Relaxed structures: Y3ScO6

In Y3ScO6, one Y atom in 12 was replaced by Ti, La or Hf. All runs used one cell of 40 atoms, in which the atoms and the lattice relaxed.

Y3ScO6 (R-3), relaxed in B3LYP:
{"group": "R-3", "cell": {"a": 9.498, "c": 11.039}, "sites": [["O", "18f", 0.0275, 0.1853, 0.8796], ["O", "18f", 0.0281, 0.2094, 0.4033], ["Sc", "3a", 0, 0, 0], ["Sc", "3b", 0, 0, 0.5], ["Y", "18f", 0.041, 0.2668, 0.2062]]}

Ti substituting for Y in Y3ScO6 (R-3), 1 in 12, spin-polarized, relaxed in HSE06:
40
Lattice="0.013 -5.4005 -7.2533 4.6701 -2.7145 7.2554 -4.6922 -2.7122 7.2705" pbc="T T T"
O 1.825 -5.634 -2.879
O -0.714 -3.717 -2.86
O -1.091 -7.006 -2.822
Sc -0.015 -5.446 -1.804
O -1.838 -5.168 -0.77
O 1.129 -3.942 -0.78
O 0.659 -7.124 -0.744
O 3.066 -7.892 1.316
O -3.689 -6.835 1.332
O 0.596 -1.513 1.309
Y 0.854 -7.563 1.387
Y -2.306 -5.084 1.378
Y 1.445 -3.584 1.364
Y -2.377 -8.45 2.237
Y 3.815 -5.954 2.258
O -0.605 -3.918 2.283
Y -1.441 -1.85 2.266
O -1.011 -6.694 2.359
O 1.607 -5.616 2.352
Sc -0.017 -5.354 3.666
O 0.606 -6.916 4.932
Y 1.466 -9.032 5.04
O -1.577 -5.069 5.035
Y -3.795 -4.858 5.045
O 0.908 -4.081 5.026
Y 2.313 -2.371 5.01
Y -1.427 -7.239 5.868
Y 2.289 -5.74 5.867
O 3.679 -3.977 5.911
Ti -0.881 -3.295 5.949
O -0.615 -9.324 5.95
O -2.991 -2.942 6.026
Sc 4.669 -2.714 7.251
O -0.724 -3.719 7.857
O -1.107 -6.912 8.022
O 1.826 -5.647 8.021
Sc 0.002 -5.436 9.056
O 0.723 -7.106 10.138
O -1.838 -5.182 10.106
O 1.074 -3.943 10.115

Ti substituting for Y in Y3ScO6 (R-3), 1 in 12, spin-polarized, relaxed in PBEsol:
40
Lattice="0.0141 -5.3828 -7.2028 4.6516 -2.7055 7.2042 -4.6812 -2.7063 7.2228" pbc="T T T"
O 1.815 -5.612 -2.868
O -1.08 -7.026 -2.784
O -0.711 -3.705 -2.84
Sc -0.013 -5.427 -1.786
O -1.832 -5.147 -0.766
O 1.124 -3.928 -0.778
O 0.667 -7.099 -0.738
O 3.05 -7.866 1.312
O -3.678 -6.812 1.316
O 0.589 -1.513 1.299
Y 0.845 -7.538 1.387
Y -2.301 -5.068 1.371
Y 1.44 -3.575 1.357
Y -2.372 -8.426 2.209
Y 3.803 -5.933 2.236
O 1.602 -5.598 2.346
O -0.604 -3.904 2.265
Y -1.44 -1.845 2.251
O -1.015 -6.673 2.351
Sc -0.024 -5.331 3.646
O 0.602 -6.902 4.893
Y 1.461 -9.01 5.022
O -1.573 -5.051 5.013
Y -3.784 -4.847 5.018
O 0.89 -4.063 5.009
Y 2.298 -2.361 4.974
Y -1.427 -7.218 5.816
Y 2.276 -5.721 5.818
O -0.622 -9.295 5.905
O 3.659 -3.964 5.859
Ti -0.887 -3.261 5.9
O -2.978 -2.941 6.001
Sc 4.643 -2.709 7.197
O -0.73 -3.709 7.793
O -1.108 -6.896 7.965
O 1.821 -5.623 7.966
Sc -0.002 -5.42 8.991
O -1.838 -5.168 10.032
O 0.72 -7.084 10.067
O 1.067 -3.93 10.051

Ti substituting for Y in Y3ScO6 (R-3), 1 in 12, spin-polarized, relaxed in r2SCAN:
40
Lattice="0.0132 -5.4147 -7.2506 4.6812 -2.7204 7.2518 -4.7073 -2.7201 7.2685" pbc="T T T"
O 1.825 -5.644 -2.886
O -0.718 -3.731 -2.862
O -1.087 -7.042 -2.813
Sc -0.015 -5.461 -1.801
O -1.841 -5.182 -0.769
O 1.127 -3.952 -0.78
O 0.67 -7.134 -0.739
O 3.072 -7.912 1.316
O -3.7 -6.851 1.325
O 0.596 -1.519 1.305
Y 0.855 -7.58 1.394
Y -2.314 -5.097 1.38
Y 1.449 -3.594 1.366
Y -2.385 -8.473 2.227
Y 3.826 -5.968 2.251
O -0.608 -3.927 2.282
Y -1.446 -1.855 2.265
O -1.018 -6.711 2.363
O 1.612 -5.629 2.359
Sc -0.021 -5.363 3.667
O 0.606 -6.937 4.925
Y 1.469 -9.059 5.047
O -1.585 -5.082 5.033
Y -3.808 -4.873 5.048
O 0.904 -4.088 5.028
Y 2.315 -2.375 5.009
O -0.622 -9.348 5.947
Y -1.435 -7.258 5.856
Y 2.292 -5.754 5.858
O 3.684 -3.987 5.906
Ti -0.889 -3.298 5.947
O -3.001 -2.954 6.033
Sc 4.675 -2.722 7.246
O -0.729 -3.732 7.846
O -1.109 -6.93 8.015
O 1.829 -5.655 8.015
Sc 0.001 -5.451 9.052
O 0.725 -7.12 10.134
O -1.843 -5.197 10.101
O 1.071 -3.952 10.115

Ti substituting for Y in Y3ScO6 (R-3), 1 in 12, spin-polarized, relaxed in B3LYP:
40
Lattice="0.0129 -5.4476 -7.3123 4.7094 -2.7376 7.3142 -4.7312 -2.7352 7.329" pbc="T T T"
O -1.102 -7.048 -2.853
O 1.839 -5.684 -2.904
O -0.72 -3.748 -2.884
Sc -0.017 -5.495 -1.819
O 0.669 -7.179 -0.75
O -1.852 -5.212 -0.774
O 1.139 -3.977 -0.783
O 3.093 -7.961 1.325
O -3.72 -6.894 1.343
O 0.604 -1.524 1.318
Y 0.863 -7.625 1.394
Y -2.323 -5.129 1.389
Y 1.455 -3.615 1.376
Y -2.4 -8.521 2.26
Y 3.846 -6.008 2.278
O -0.612 -3.953 2.305
Y -1.451 -1.864 2.285
O -1.017 -6.754 2.374
O 1.619 -5.664 2.37
Sc -0.016 -5.401 3.696
O 0.61 -6.973 4.974
Y 1.479 -9.109 5.077
O -1.591 -5.118 5.071
Y -3.828 -4.9 5.087
O 0.917 -4.117 5.061
Y 2.335 -2.392 5.051
Y -1.438 -7.303 5.919
Y 2.307 -5.788 5.917
O -0.619 -9.406 6
O 3.711 -4.012 5.963
Ti -0.893 -3.338 6.006
O -3.017 -2.966 6.07
O -0.727 -3.754 7.907
O -1.117 -6.968 8.088
O 1.838 -5.699 8.086
Sc 0.004 -5.488 9.133
O 0.725 -7.166 10.222
O -1.849 -5.221 10.188
O 1.08 -3.978 10.193
Sc -0.022 -5.471 14.639

La substituting for Y in Y3ScO6 (R-3), 1 in 12, relaxed in HSE06:
40
Lattice="-0.0195 -5.4704 -7.3301 4.7449 -2.7158 7.3282 -4.721 -2.7245 7.3095" pbc="T T T"
O -1.138 -6.854 -2.937
O 1.844 -5.69 -2.884
O -0.742 -3.738 -2.893
Sc -0.002 -5.445 -1.836
O 0.79 -7.143 -0.769
O -1.856 -5.245 -0.775
O 1.106 -3.963 -0.763
O 3.115 -7.956 1.325
O -3.72 -6.898 1.297
O 0.636 -1.509 1.32
Y 0.891 -7.64 1.399
Y -2.33 -5.121 1.395
Y 1.459 -3.602 1.411
Y -1.45 -1.837 2.249
Y -2.409 -8.517 2.273
O -1 -6.749 2.304
Y 3.859 -5.997 2.256
O 1.628 -5.693 2.316
O -0.617 -3.93 2.357
Sc 0.01 -5.492 3.633
O -1.665 -5.317 4.901
O 1.085 -4.202 4.915
Y 1.445 -9.039 5.037
O 0.609 -6.973 4.989
Y -3.888 -4.931 5.032
Y 2.439 -2.39 5.064
Y -1.476 -7.318 5.923
Y 2.34 -5.797 5.929
La -0.877 -3.283 5.918
O -3.188 -2.951 5.915
O -0.622 -9.387 5.991
O 3.715 -4.025 6.036
Sc 4.742 -2.714 7.326
O -1.124 -6.918 8.09
O 1.858 -5.679 8.1
O -0.698 -3.721 8.186
Sc 0.015 -5.448 9.176
O 0.726 -7.176 10.195
O -1.837 -5.218 10.213
O 1.161 -3.964 10.214

La substituting for Y in Y3ScO6 (R-3), 1 in 12, relaxed in r2SCAN:
40
Lattice="-0.0201 -5.4886 -7.3368 4.7591 -2.724 7.3346 -4.735 -2.7333 7.3156" pbc="T T T"
O -1.135 -6.872 -2.947
O 1.848 -5.705 -2.89
O -0.748 -3.752 -2.899
Sc -0.002 -5.462 -1.837
O 0.794 -7.162 -0.767
O -1.861 -5.268 -0.772
O 1.104 -3.974 -0.758
Sc 4.736 -8.211 -0.004
O 3.124 -7.981 1.322
O -3.732 -6.921 1.294
O 0.639 -1.513 1.318
Y 0.893 -7.668 1.403
Y -2.337 -5.138 1.402
Y 1.463 -3.612 1.419
Y -1.455 -1.843 2.244
Y -2.416 -8.545 2.271
O -1.002 -6.772 2.307
Y 3.869 -6.016 2.253
O 1.631 -5.712 2.318
O -0.62 -3.942 2.364
Sc 0.01 -5.511 3.636
O -1.673 -5.337 4.899
O 1.09 -4.215 4.913
Y 1.451 -9.066 5.046
O 0.61 -6.995 4.993
Y -3.901 -4.948 5.041
Y 2.447 -2.397 5.073
Y -1.482 -7.343 5.925
Y 2.347 -5.816 5.93
La -0.88 -3.293 5.915
O -3.199 -2.96 5.92
O -0.623 -9.418 5.999
O 3.726 -4.039 6.048
O -1.123 -6.94 8.094
O 1.861 -5.694 8.103
O -0.703 -3.738 8.189
Sc 0.015 -5.466 9.185
O 0.729 -7.197 10.207
O -1.841 -5.237 10.226
O 1.161 -3.976 10.227

La substituting for Y in Y3ScO6 (R-3), 1 in 12, relaxed in B3LYP:
40
Lattice="-0.0187 -5.52 -7.395 4.7868 -2.7406 7.3925 -4.7643 -2.7492 7.3748" pbc="T T T"
O -1.148 -6.912 -2.968
O 1.858 -5.743 -2.915
O -0.744 -3.771 -2.922
Sc -0.002 -5.494 -1.853
O 0.794 -7.207 -0.771
O -1.871 -5.289 -0.779
O 1.118 -4.002 -0.767
Sc 4.763 -8.259 -0.002
O 3.143 -8.03 1.338
O -3.757 -6.96 1.311
O 0.643 -1.522 1.333
Y 0.9 -7.708 1.412
Y -2.35 -5.168 1.407
Y 1.471 -3.635 1.422
Y -2.43 -8.594 2.293
O -1.007 -6.808 2.325
Y 3.893 -6.052 2.275
O 1.641 -5.743 2.337
Y -1.462 -1.853 2.269
O -0.623 -3.968 2.376
Sc 0.01 -5.542 3.665
O -1.679 -5.369 4.946
O 0.618 -7.035 5.031
O 1.092 -4.242 4.961
Y 1.456 -9.121 5.081
Y -3.922 -4.975 5.077
Y 2.46 -2.413 5.108
O -0.628 -9.478 6.042
Y -1.488 -7.386 5.974
Y 2.361 -5.847 5.98
La -0.888 -3.313 5.971
O -3.224 -2.975 5.972
O 3.752 -4.059 6.087
O -1.136 -6.979 8.157
O 1.871 -5.733 8.166
O -0.702 -3.758 8.258
Sc 0.014 -5.498 9.257
O 0.727 -7.241 10.288
O -1.853 -5.264 10.309
O 1.172 -4.003 10.309

Hf substituting for Y in Y3ScO6 (R-3), 1 in 12, spin-polarized, relaxed in HSE06:
40
Lattice="0.0226 -5.4071 -7.3281 4.6601 -2.7153 7.3223 -4.6893 -2.706 7.3447" pbc="T T T"
O 1.928 -5.64 -2.831
O -0.744 -3.598 -2.817
Sc -0.007 -5.407 -1.994
O 0.621 -7.199 -0.804
O -1.834 -5.168 -0.81
O 1.152 -3.94 -0.808
O 3.023 -7.897 1.197
O 0.608 -1.537 1.238
O -3.673 -6.807 1.28
Y 0.838 -7.587 1.38
Y -2.297 -5.063 1.366
Y 1.452 -3.599 1.356
Y -2.466 -8.432 2.33
Y 3.829 -6.048 2.329
O -0.589 -3.903 2.332
Y -1.388 -1.784 2.323
O -1.029 -6.693 2.376
O 1.602 -5.656 2.362
Sc -0.005 -5.399 3.653
O -1.163 -1.735 4.554
O 0.608 -6.897 4.987
Y 1.434 -8.996 5.073
O -1.551 -5.074 5.096
Y -3.807 -4.853 5.106
O 0.89 -4.084 5.072
Y 2.36 -2.37 5.059
O -0.573 -9.322 5.987
Y -1.405 -7.236 5.975
Y 2.287 -5.729 5.962
O 3.679 -3.954 5.956
Hf -0.872 -3.262 5.963
O -2.969 -2.944 6.092
Sc -0.009 -10.821 7.332
O -0.765 -3.725 7.975
O -1.097 -6.922 8.135
O 1.82 -5.628 8.118
Sc -0.003 -5.452 9.184
O 0.731 -7.127 10.248
O -1.864 -5.174 10.225
O 1.089 -3.915 10.216

Hf substituting for Y in Y3ScO6 (R-3), 1 in 12, spin-polarized, relaxed in PBEsol:
40
Lattice="0.0223 -5.3905 -7.2919 4.6437 -2.7048 7.2846 -4.6737 -2.6963 7.3072" pbc="T T T"
O 1.91 -5.618 -2.825
O -0.738 -3.592 -2.804
Sc -0.009 -5.39 -1.968
O 0.625 -7.175 -0.798
O -1.827 -5.153 -0.804
O 1.144 -3.924 -0.804
O 3.012 -7.87 1.19
O 0.605 -1.531 1.235
O -3.659 -6.785 1.274
Y 0.834 -7.561 1.376
Y -2.29 -5.045 1.362
Y 1.447 -3.586 1.352
Y -2.447 -8.408 2.307
Y 3.815 -6.023 2.313
O -0.587 -3.885 2.32
Y -1.39 -1.779 2.306
O -1.027 -6.668 2.364
O 1.598 -5.638 2.35
Sc -0.005 -5.379 3.633
O -1.15 -1.726 4.526
Y 1.432 -8.967 5.045
O 0.608 -6.878 4.957
O 0.89 -4.073 5.049
Y 2.347 -2.36 5.034
O -1.548 -5.06 5.072
Y -3.793 -4.836 5.081
Y -1.402 -7.211 5.937
Y 2.277 -5.708 5.926
O 3.663 -3.941 5.922
Hf -0.867 -3.252 5.933
O -0.575 -9.287 5.951
O -2.956 -2.933 6.063
Sc -0.012 -10.782 7.291
O -0.775 -3.709 7.944
O -1.092 -6.905 8.092
O 1.817 -5.6 8.077
Sc -0.005 -5.433 9.135
O 0.732 -7.102 10.192
O -1.86 -5.162 10.171
O 1.081 -3.9 10.163

Hf substituting for Y in Y3ScO6 (R-3), 1 in 12, spin-polarized, relaxed in r2SCAN:
40
Lattice="0.023 -5.4213 -7.3297 4.6716 -2.7226 7.3237 -4.7017 -2.7134 7.3467" pbc="T T T"
O 1.929 -5.651 -2.837
O -0.747 -3.61 -2.82
Sc -0.008 -5.424 -1.99
O 0.622 -7.217 -0.802
O -1.837 -5.184 -0.807
O 1.151 -3.951 -0.808
O 3.029 -7.917 1.196
O 0.609 -1.543 1.236
O -3.681 -6.825 1.279
Y 0.838 -7.606 1.383
Y -2.302 -5.075 1.369
Y 1.457 -3.61 1.358
Y -2.465 -8.458 2.322
Y 3.839 -6.059 2.324
O -0.59 -3.911 2.333
Y -1.394 -1.79 2.32
O -1.032 -6.709 2.381
O 1.608 -5.67 2.366
Sc -0.005 -5.411 3.655
O -1.162 -1.745 4.553
O 0.611 -6.918 4.982
Y 1.439 -9.024 5.078
O -1.555 -5.085 5.099
Y -3.816 -4.867 5.111
O 0.89 -4.095 5.076
Y 2.362 -2.376 5.064
O -0.576 -9.345 5.991
Y -1.408 -7.254 5.97
Y 2.291 -5.743 5.959
O 3.687 -3.965 5.958
Hf -0.875 -3.273 5.964
O -2.972 -2.953 6.099
Sc -0.011 -10.85 7.333
O -0.776 -3.738 7.977
O -1.094 -6.944 8.135
O 1.825 -5.635 8.12
Sc -0.003 -5.466 9.186
O -1.867 -5.195 10.229
O 1.085 -3.924 10.22
O 0.738 -7.141 10.252

Hf substituting for Y in Y3ScO6 (R-3), 1 in 12, spin-polarized, relaxed in B3LYP:
40
Lattice="0.0226 -5.4604 -7.3717 4.7044 -2.7418 7.3658 -4.7355 -2.7336 7.3889" pbc="T T T"
O 1.944 -5.701 -2.855
O -0.753 -3.629 -2.84
Sc -0.007 -5.463 -2.006
O 0.631 -7.28 -0.81
O -1.862 -5.217 -0.816
O 1.171 -3.966 -0.815
Sc 4.723 -8.195 -0.002
O 3.059 -7.976 1.229
O -3.712 -6.879 1.304
O 0.612 -1.547 1.265
Y 0.851 -7.663 1.387
Y -2.32 -5.118 1.373
Y 1.463 -3.63 1.362
Y -2.477 -8.518 2.339
Y 3.862 -6.092 2.339
O -0.597 -3.948 2.338
Y -1.408 -1.814 2.337
O -1.032 -6.76 2.385
O 1.615 -5.706 2.371
Sc -0.005 -5.454 3.669
O -1.183 -1.757 4.581
O 0.609 -6.965 5.011
Y 1.441 -9.09 5.11
O -1.568 -5.12 5.117
Y -3.847 -4.897 5.14
O 0.898 -4.124 5.093
Y 2.386 -2.395 5.09
O -0.582 -9.415 6.036
Y -1.421 -7.305 6.005
Y 2.305 -5.788 5.991
O 3.712 -3.992 6.004
Hf -0.88 -3.297 5.993
O -3 -2.975 6.14
O -0.766 -3.762 8.015
O -1.11 -6.982 8.179
O 1.833 -5.69 8.163
Sc -0.002 -5.507 9.237
O 0.733 -7.19 10.31
O -1.874 -5.225 10.286
O 1.096 -3.959 10.279
